Relaxed structures: amorphous La47Al28Hf25 oxide

A learned potential made each cell by melting and quenching, and DFT then relaxed it at 0 K.

A cell of the glass, with its volume free (Al10Hf10La18O62), relaxed in r2SCAN+rVV10:
100
Lattice="11.3532 0 0 0 11.3532 0 0 0 11.3532" pbc="T T T"
O 2.735 9.883 0.041
Al 1.331 10.994 0.003
O 4.95 5.782 0.301
O 8.588 0.568 0.381
O 10.542 5.191 0.666
O 7.813 5.53 0.783
O 1.8 6.498 0.802
O 5.002 8.172 1.092
O 3.457 0.616 1.332
Hf 4.301 10.005 1.408
O 0.567 0.152 1.488
La 9.949 10.17 1.544
O 2.509 3.415 1.662
O 11.239 8.065 1.701
Al 7.952 1.367 1.81
O 8.216 8.481 1.817
Hf 4.453 2.274 1.867
O 6.237 1.434 2.226
O 8.911 2.776 2.294
La 9.276 5.022 2.554
La 5.101 6.152 2.626
Hf 1.415 7.229 2.728
O 2.753 8.911 2.691
O 8.464 0.181 3.043
O 5.021 3.884 3.186
O 0.398 5.342 3.218
La 1.872 0.233 3.262
Hf 1.875 4.02 3.412
O 2.873 5.885 3.464
Al 8.235 8.057 3.487
O 4.609 10.41 3.453
O 3.457 1.89 3.692
O 7.139 6.743 4.001
O 11.046 10.788 4.075
La 9.922 1.614 4.196
O 0.848 2.384 4.174
O 9.747 7.472 4.197
La 6.542 0.107 4.506
Al 4.398 3.063 4.604
O 7.541 9.222 4.598
O 4.699 7.507 4.67
O 1.564 8.062 4.676
Hf 3.526 9.148 4.683
O 9.43 3.937 5.1
O 2.93 3.872 5.242
Al 6.321 8.065 5.236
La 10.925 9.063 5.514
O 5.371 2.057 5.565
O 2.455 10.757 5.73
O 8.124 1.472 5.826
La 9.113 6.013 6.013
La 2.509 6.247 5.99
O 5.412 9.581 5.987
La 1.761 2.033 6.373
O 0.259 6.405 6.71
O 6.927 7.355 6.78
O 3.196 8.426 6.761
O 10.843 1.926 6.922
Hf 9.029 2.927 6.906
O 7.269 4.428 6.981
O 4.257 5.06 7.334
Al 2.265 9.833 7.283
O 9.543 8.148 7.539
La 5.964 2.384 7.649
O 0.567 9.88 7.622
O 1.532 4.182 7.677
O 9.88 4.571 7.851
Al 0.143 5.242 8.023
Hf 6.047 5.769 8.011
Hf 5.09 9.385 7.953
O 3.541 2.372 8.135
Al 7.944 7.976 8.182
O 5.618 0.093 8.336
Al 3.166 4.076 8.315
O 3.335 10.163 8.625
O 8.275 2.205 8.695
O 4.932 7.446 8.828
O 6.926 9.15 8.939
O 9.365 10.568 8.86
O 7.701 6.481 9.114
Hf 10.712 9.052 9.119
La 10.705 1.04 9.271
O 5.973 4.314 9.403
O 0.126 5.518 9.734
O 0.984 7.981 9.854
La 7.434 11.277 9.865
O 3.165 4.651 9.955
La 3.872 0.676 10.077
La 8.893 4.428 10.203
O 1.59 1.08 10.309
O 10.535 2.882 10.466
O 9.637 7.972 10.53
La 3.258 7.496 10.597
O 11.222 10.354 10.631
Al 4.778 4.37 10.695
La 1.109 3.806 11.162
O 4.777 2.722 11.278
Hf 11.263 6.96 11.286
La 7.083 7.508 11.331
O 5.507 10.664 11.257

A cell of the glass, with its volume free (Al11Hf9La17O60), relaxed in r2SCAN+rVV10:
97
Lattice="11.203 0 0 0 11.203 0 0 0 11.203" pbc="T T T"
O 0.229 3.376 0.125
O 0.774 6.327 0.258
O 9.079 4.129 0.537
La 2.221 4.498 0.615
Hf 4.43 0.794 0.749
La 6.821 3.637 0.708
La 2.147 8.905 0.694
O 8.178 8.551 0.94
La 9.476 10.851 0.952
O 2.84 1.983 1.083
O 4.012 7.462 1.09
O 5.383 5.353 1.332
Hf 6.31 9.267 1.353
La 9.833 6.864 1.64
O 10.964 1.24 1.789
O 7.232 10.979 1.807
O 5.657 1.941 1.887
O 4.596 10.347 1.871
Hf 10.225 3.17 2.002
O 10.941 8.786 2.119
O 8.12 2.601 2.549
O 2.545 5.809 2.556
O 1.07 3.612 2.654
Hf 4.491 6.353 2.836
O 2.069 10.121 2.784
O 5.944 8.067 2.891
Al 6.916 1.141 2.994
O 9.925 4.947 2.982
La 1.532 1.369 3.281
Al 0.549 9.531 3.431
O 8.778 7.252 3.983
Hf 1.988 4.615 4.135
Al 7.075 7.488 4.113
O 8.168 0.515 4.206
O 10.271 2.469 4.217
O 4.01 4.584 4.228
La 4.164 9.943 4.198
O 6.253 5.924 4.255
O 11.026 10.928 4.255
O 5.632 0.747 4.353
O 3.66 7.528 4.428
La 8.464 4.092 4.554
Al 9.761 0.887 4.746
O 0.888 8.533 4.819
O 2.672 0.255 5.145
O 1.904 2.972 5.314
Al 2.204 7.501 5.394
O 6.707 8.623 5.402
O 1.299 5.958 5.481
Hf 5.152 5.116 5.891
La 10.151 7.189 5.932
La 4.145 1.916 6.008
O 6.522 3.76 6.165
La 7.043 10.954 6.185
O 9.668 4.922 6.364
O 9.706 0.559 6.496
La 0.889 10.536 6.45
O 2.606 8.288 6.894
O 4.768 11.059 6.892
Al 6.752 7.851 6.973
O 3.654 4.456 7.097
O 5.844 6.409 7.173
La 0.639 4.072 7.379
O 10.811 8.903 7.398
O 8.333 7.23 7.455
O 6.532 9.219 8.017
O 7.446 1.046 8.095
La 7.894 4.886 8.18
O 4.732 2.38 8.345
Al 2.382 7.502 8.448
O 10.129 2.838 8.482
O 1.16 6.227 8.536
O 0.271 0.199 8.566
Hf 9.437 0.947 8.571
Al 3.689 3.755 8.736
La 4.47 9.923 8.949
Al 6.226 1.835 9.09
O 2.057 3.142 9.062
O 3.926 7.411 9.255
Hf 11.053 9.47 9.35
O 1.771 8.839 9.419
O 10.039 5.086 9.452
O 7.117 3.236 9.644
O 9.168 10.334 9.618
La 7.93 8.26 9.719
Al 11.198 6.312 9.884
O 4.115 4.747 10.142
O 6.875 6.143 10.1
O 10.243 7.773 10.125
O 5.646 0.747 10.349
Al 9.953 3.441 10.281
La 1.2 1.278 10.594
O 9.572 1.611 10.564
Hf 5.009 6.531 10.696
O 5.784 8.731 10.714
O 3.129 10.888 10.743
O 0.34 10.336 11.131

A cell of the glass, with its volume free (Al10Hf9La18O60), relaxed in r2SCAN+rVV10:
97
Lattice="11.0813 0 0 0 11.0813 0 0 0 11.0813" pbc="T T T"
O 5.839 10.367 0.125
O 2.174 4.96 0.343
O 10.105 8.677 0.414
La 3.626 0.256 0.567
O 10.144 4.966 0.697
La 3.791 7.265 0.849
O 2.073 2.325 0.944
O 8.769 2.796 0.986
Hf 3.694 3.745 1.045
O 10.361 0.536 1.197
Hf 0.445 9.897 1.441
O 7.515 5.491 1.7
O 7.545 8.862 1.721
La 0.677 6.104 1.789
O 5.616 3.369 1.868
Al 8.939 4.42 1.945
O 1.676 8.337 1.947
Al 6.176 10.088 1.866
O 7.573 0.391 2.176
O 4.92 8.772 2.19
O 4.047 5.466 2.338
O 1.768 0.073 2.456
O 4.936 0.251 2.465
Hf 9.281 1.493 2.623
Al 1.585 1.859 2.597
Hf 5.904 5.131 2.935
O 11.073 2.526 3.045
O 9.819 5.512 3.222
O 10.484 9.598 3.245
O 8.312 3.264 3.337
La 8.674 7.719 3.276
O 2.903 2.79 3.4
La 6.136 1.784 3.596
Al 5.111 8.205 3.82
O 6.4 6.953 3.913
La 1.965 9.284 4.318
O 3.633 7.504 4.368
O 9.188 0.826 4.533
O 5.716 4.054 4.521
Al 9.794 10.29 4.749
O 5.67 9.487 4.858
La 9.843 3.859 4.968
O 0.915 7.236 4.994
Al 2.709 2.594 5.144
O 8.785 8.936 5.248
O 2.06 0.98 5.338
O 1.671 3.83 5.912
La 2.83 6.082 5.946
O 0.011 10.26 5.945
O 6.516 1.656 5.972
O 4.079 2.594 6.262
La 6.761 7.931 6.401
O 2.995 9.427 6.368
La 4.833 11.012 6.42
Al 0.813 0.649 6.512
Hf 5.96 3.662 6.505
O 8.547 6.493 6.534
O 10.823 2.082 6.749
O 8.008 3.77 6.674
La 10.556 7.68 6.73
O 5.472 5.663 6.896
O 10.559 4.896 7.061
Al 0.556 3.558 7.296
O 6.65 10.199 7.516
La 8.311 1.395 7.684
O 1.498 6.811 7.766
O 1.526 0.423 8.123
Hf 8.766 5.14 8.111
O 5.073 8.034 8.08
O 3.417 4.885 8.339
O 5.665 3.179 8.431
La 2.628 8.977 8.47
La 3.48 2.492 8.647
O 0.058 9.145 8.771
O 1.173 3.643 8.937
Hf 5.068 6.051 8.967
O 4.229 10.711 8.962
O 9.055 3.443 9.18
O 9.666 6.747 9.154
O 7.093 5.558 9.257
Hf 5.919 9.507 9.326
Al 0.416 10.814 9.304
Hf 1.847 5.65 9.425
O 10.101 0.717 9.478
O 7.871 9.03 9.612
O 7.297 1.151 9.651
O 3.325 7.019 9.701
Al 10.681 7.939 9.979
O 5.67 7.653 10.489
La 6.735 3.225 10.568
O 0.913 7.024 10.617
La 10.726 2.784 10.743
O 1.429 10.398 10.724
O 4.36 2.296 10.794
O 4.807 4.956 10.797
La 7.846 7.128 10.941
La 8.437 10.777 11.015

A cell of the glass, with its volume free (Al11Hf9La17O60), relaxed in r2SCAN+rVV10:
97
Lattice="11.1431 0 0 0 11.1431 0 0 0 11.1431" pbc="T T T"
O 6.022 4.028 0.249
O 10.95 8.421 0.337
O 10.827 3.768 0.388
La 10.201 6.083 0.354
O 2.495 3.659 0.604
La 4.041 9.383 0.609
Hf 6.797 5.829 0.845
O 2.514 7.517 0.823
Al 9.158 2.747 0.967
O 8.299 7.28 1.162
La 0.222 10.683 1.197
O 8.538 4.339 1.614
O 2.347 1.356 1.662
La 5.787 2.047 1.661
O 7.921 1.707 1.769
Hf 1.006 2.983 1.779
O 4.876 5.833 1.757
O 10.464 1.806 1.924
O 9.174 9.961 2.007
Al 1.844 7.522 2.436
O 5.019 10.689 2.351
O 0.308 6.622 2.481
O 1.607 9.263 2.719
O 7.032 5.796 3.123
O 0.958 4.073 3.387
Al 8.219 4.501 3.369
La 8.735 8.093 3.359
Hf 5.154 6.594 3.553
O 3.173 7.097 3.557
La 3.178 0.677 3.733
La 9.172 0.787 3.656
O 6.105 8.373 3.709
O 4.919 2.156 3.778
Al 5.799 10.112 3.804
Al 0.154 5.575 3.916
O 0.72 0.241 4.069
O 9.577 5.254 4.181
Al 0.869 9.623 4.269
O 7.857 3.101 4.408
O 7.322 10.723 4.465
O 10.339 9.239 4.579
O 0.66 6.576 5.246
O 4.783 10.662 5.158
O 10.403 2 5.418
O 4.957 5.9 5.413
O 1.972 9.223 5.554
Al 0.661 1.037 5.691
La 6.16 1.766 5.725
O 2.374 1.507 5.855
La 2.744 7.003 5.986
La 9.365 3.775 6.308
O 8.516 7.671 6.444
La 6.932 9.353 6.621
Al 5.697 5.18 6.803
O 5.194 3.5 6.894
La 10.575 8.801 6.906
O 0.541 11.027 6.988
O 4.702 8.441 7.121
O 7.426 5.1 7.157
La 3.339 10.415 7.153
O 2.044 5.347 7.426
O 8.763 10.494 7.433
La 2.909 3.169 7.515
O 7.869 2.27 7.59
O 5.398 0.525 7.79
O 10.168 5.341 7.968
Hf 8.46 6.584 8.277
O 5.172 5.744 8.414
O 10.625 1.695 8.458
Al 0.699 5.233 8.534
O 1.225 9.211 8.489
Hf 8.782 0.87 8.738
O 7.142 8.131 8.713
O 2.562 1.013 8.798
Hf 0.734 0.083 9.022
Hf 5.149 7.716 8.992
O 1.013 3.615 9.082
O 9.81 7.784 9.146
La 6.568 3.655 9.193
Al 5.582 0.154 9.504
O 3.975 3.28 9.593
O 3.237 7.564 9.557
O 4.927 9.693 9.66
O 7.276 0.174 9.943
Al 10.885 2.74 9.951
O 0.93 6.18 9.994
O 10.118 10.741 10.001
O 7.889 5.606 10.069
Hf 1.359 8.168 10.201
O 9.055 2.484 10.321
O 0.816 1.487 10.712
Hf 2.901 1.916 10.655
La 8.548 9.158 10.729
O 1.967 10.138 10.796
O 4.668 0.905 10.875
La 3.571 5.47 10.863
O 5.67 7.259 10.977

A cell of the glass, with its volume free (Al10Hf10La18O62), relaxed in r2SCAN+rVV10:
100
Lattice="11.359 0 0 0 11.359 0 0 0 11.359" pbc="T T T"
O 8.526 2.658 0.076
O 8.058 7.36 0.093
La 4.307 6.145 0.216
O 7.842 10.843 0.483
O 4.679 1.053 0.949
O 6.475 5.175 0.93
Hf 1.619 9.301 0.91
La 9.519 9.128 0.995
O 2.08 5.563 1.074
Hf 2.885 1.656 1.633
O 10.497 3.967 1.567
La 6.143 3.011 1.676
La 5.963 10.175 1.841
Hf 7.12 6.851 1.932
O 5.293 7.747 1.865
O 2.648 10.769 1.872
O 0.905 1.614 1.984
O 3.741 3.527 1.982
O 8.957 6.011 2.329
O 0.232 9.116 2.344
Al 2.533 4.737 2.538
O 7.831 8.66 2.548
O 9.689 10.914 2.845
O 6.52 1.007 2.938
Hf 9.903 4.482 3.338
O 8.013 3.671 3.636
O 1.447 3.841 3.589
Al 10.99 10.125 3.663
O 3.109 1.395 3.755
O 3.224 5.788 3.752
O 6.675 6.208 3.865
O 2.59 8.583 3.883
O 4.765 10.557 3.898
La 8.582 1.101 3.998
Hf 2.75 10.505 4.04
Hf 0.819 1.978 4.053
O 5.437 3.148 4.241
O 10.337 2.608 4.344
O 0.818 11.25 4.313
Hf 5.158 1.13 4.546
O 10.657 5.948 4.472
La 4.731 7.484 4.456
La 8.698 7.556 4.761
O 10.665 9.005 4.973
Hf 6.738 4.545 5.088
La 1.138 7.112 5.107
O 6.857 9.015 5.214
La 3.244 3.829 5.395
O 6.799 0.737 5.695
O 1.312 2.299 5.989
O 5.072 5.312 5.985
O 9.376 11.092 6.01
O 8.169 5.735 6.071
O 3.073 10.514 6.099
O 4.279 1.721 6.314
Hf 7.42 10.299 6.546
O 2.107 5.601 6.601
O 4.034 7.888 6.68
Al 10.409 9.503 6.727
O 7.18 3.572 6.947
O 0.115 8.029 7.167
O 8.764 8.851 7.192
Al 4.112 9.552 7.178
La 10.031 1.536 7.52
Al 8.4 4.773 7.527
La 2.28 0.943 7.61
O 9.861 3.838 7.646
O 5.714 10.207 7.62
La 6 1.82 7.874
La 4.094 5.897 8.04
O 11.263 10.594 7.984
La 0.723 4.429 8.129
O 2.972 3.511 8.163
O 7.989 0.606 8.443
O 3.249 9.598 8.744
O 0.564 2.167 8.76
O 8.163 5.723 8.993
La 1.214 8.332 9.052
La 7.707 7.967 9.255
O 3.921 1.325 9.38
O 2.097 6.189 9.624
O 5.191 7.541 9.659
Al 10.743 10.601 9.688
Al 3.416 3.034 9.819
O 9.62 9.304 9.95
O 10.111 0.786 10.121
O 4.531 4.337 10.15
Al 4.282 9.01 10.065
O 6.281 1.652 10.299
O 11.245 4.836 10.443
Hf 8.121 0.913 10.542
Al 4.921 0.616 10.639
O 0.763 10.296 10.775
O 5.231 10.275 10.757
Al 1.043 6.004 11.104
O 2.369 2.519 11.17
La 11.345 2.46 11.337
La 8.951 5.028 11.293
O 3.123 8.422 11.264
O 0.441 7.643 11.353

A cell of the glass, with its volume free (Al11Hf9La17O60), relaxed in r2SCAN+rVV10:
97
Lattice="11.1237 0 0 0 11.1237 0 0 0 11.1237" pbc="T T T"
Hf 10.392 5.072 0.048
Al 5.991 6.659 0.029
O 1.395 0.222 0.12
O 0.693 6.573 0.134
O 6.755 8.218 0.069
O 4.719 10.246 0.382
O 8.283 10.306 0.536
O 0.74 3.704 0.627
La 3.859 1.376 0.691
O 4.627 3.621 0.692
La 2.784 5.028 0.794
Hf 3.69 8.647 0.806
O 9.991 1.179 1.219
O 6.51 5.768 1.433
O 7.171 2.513 1.471
Al 8.871 2.525 1.529
Al 1.331 10.602 1.748
O 9.275 8.138 1.757
O 2.007 9.02 1.767
Al 9.398 10.747 1.818
O 9.758 5.574 1.968
Hf 7.924 6.731 2.46
O 4.71 8.305 2.471
O 2.24 0.648 2.641
O 5.047 0.999 2.58
La 0.4 7.432 2.581
O 10.944 10.18 2.553
O 2.677 6.463 2.733
La 0.835 2.477 2.823
O 2.908 3.532 2.837
La 6.328 10.17 2.752
La 5.791 3.804 2.857
O 9.582 3.018 3.077
O 8.633 10.839 3.415
Al 9.555 4.685 3.503
Al 4.154 7.096 3.647
O 7.066 8.03 3.63
O 7.939 5.252 3.816
O 10.968 5.358 4.251
O 4.729 5.519 4.252
La 3.903 1.326 4.5
O 9.913 8.119 4.493
Hf 10.117 10.018 4.609
O 5.832 2.668 4.873
La 2.31 4.93 4.861
O 1.545 2.555 5.02
O 1.286 7.457 4.966
O 3.953 8.031 5.141
O 5.997 10.38 5.138
O 0.812 10.305 5.421
Hf 10.733 6.724 5.938
La 7.118 8.153 5.891
Hf 2.354 8.889 5.904
O 3.428 10.648 6.203
O 8.837 6.535 6.393
O 9.176 10.26 6.394
La 5.505 4.172 6.505
O 0.549 5.155 6.746
Al 5.141 10.484 6.668
O 3.744 2.186 6.841
La 1.584 1.239 6.917
La 8.129 1.539 7.007
O 3.428 5.151 6.981
O 6.204 6.397 7.033
O 10.299 2.442 7.513
O 5.827 0.702 7.635
O 10.921 7.916 7.675
O 2.365 8.12 7.7
O 5.52 9.151 7.761
Al 0.035 3.95 7.86
O 7.38 3.495 7.959
La 4.423 7.076 8.318
Hf 9.921 9.72 8.271
Al 2.853 4.302 8.432
La 8.187 5.816 8.434
Al 4.458 1.68 8.482
O 1.484 3.179 8.53
O 0.539 10.87 8.647
O 8.89 0.345 8.922
O 8.276 8.721 8.883
O 4.323 3.458 8.973
O 3.134 0.588 9.081
O 10.392 4.856 9.142
O 2.363 5.793 9.339
Hf 1.112 7.494 9.338
O 6.17 5.752 9.688
Al 1.949 10.592 9.722
La 6.499 10.404 9.752
O 5.531 1.401 10.055
La 10.65 1.698 10.055
O 10.661 8.812 10.081
O 2.384 8.909 10.13
La 6.505 3.453 10.428
O 8.831 6.385 10.702
Hf 8.838 8.378 10.933
O 9.167 3.361 11.089
O 4.245 6.938 11.061
